Relaxed surfaces of CrRu3O8 (Cmmm)

Miller indices refer to the conventional cell with roughly a = 6.4 Å, b = 6.4 Å, c = 6.1 Å. A slab's termination, or an adsorbate's site, needn't be the most stable one. Unless it was free, the lattice is the bulk crystal's, which may come from another functional.

A (100) slab (4 Cr, 32 O and 12 Ru atoms, net moment 1 μB), relaxed in r2SCAN:
48
Lattice="5.9586 0 0 0 6.4121 0 0 0 26.8172" pbc="T T F"
O 0 0 7.269
O 2.979 0 7.278
Ru 1.481 0 8.452
Ru 4.477 0 8.452
O 1.459 1.973 8.466
O 4.5 1.973 8.466
O 1.459 4.439 8.466
O 4.5 4.439 8.466
Cr 0 3.206 8.714
Ru 2.979 3.206 8.71
O 0 0 9.814
O 2.979 0 9.814
O 0 3.206 10.514
O 2.979 3.206 10.559
Cr 0 0 11.735
Ru 2.979 0 11.759
O 1.466 1.269 11.784
O 4.492 1.269 11.784
Ru 1.459 3.206 11.85
Ru 4.499 3.206 11.85
O 1.466 5.143 11.784
O 4.492 5.143 11.784
O 2.979 3.206 13.114
O 0 3.206 13.152
O 0 0 13.665
O 2.979 0 13.704
Ru 1.459 0 14.967
Ru 4.499 0 14.967
O 1.466 1.937 15.033
O 4.492 1.937 15.033
O 1.466 4.475 15.033
O 4.492 4.475 15.033
Cr 0 3.206 15.082
Ru 2.979 3.206 15.058
O 0 0 16.303
O 2.979 0 16.258
O 0 3.206 17.004
O 2.979 3.206 17.003
Cr 0 0 18.103
Ru 2.979 0 18.107
O 1.459 1.233 18.352
O 4.5 1.233 18.352
Ru 1.481 3.206 18.365
Ru 4.477 3.206 18.365
O 1.459 5.179 18.352
O 4.5 5.179 18.352
O 0 3.206 19.549
O 2.979 3.206 19.539
